Relaxed crystal structures

MnRh5Al2 (P4/mmm), relaxed in r2SCAN:
{"group": "P4/mmm", "cell": {"a": 4.033, "c": 6.706}, "sites": [["Mn", "1a", 0, 0, 0], ["Rh", "1c", 0.5, 0.5, 0], ["Rh", "4i", 0, 0.5, 0.2713], ["Al", "1b", 0, 0, 0.5], ["Al", "1d", 0.5, 0.5, 0.5]]}

Mn2Co4AlAs (I41/amd), relaxed in r2SCAN:
{"group": "I4_1/amd", "origin": 2, "cell": {"a": 5.69, "c": 11.38}, "sites": [["Al", "4a", 0, 0.75, 0.125], ["As", "4b", 0, 0.25, 0.375], ["Mn", "8e", 0, 0.25, 0.1192], ["Co", "16f", 0.2579, 0, 0]]}

Mn2Co4AlSb (I41/amd), relaxed in r2SCAN:
{"group": "I4_1/amd", "origin": 2, "cell": {"a": 5.82, "c": 11.627}, "sites": [["Al", "4a", 0, 0.75, 0.125], ["Sb", "4b", 0, 0.25, 0.375], ["Mn", "8e", 0, 0.25, 0.1221], ["Co", "16f", 0.2432, 0, 0]]}
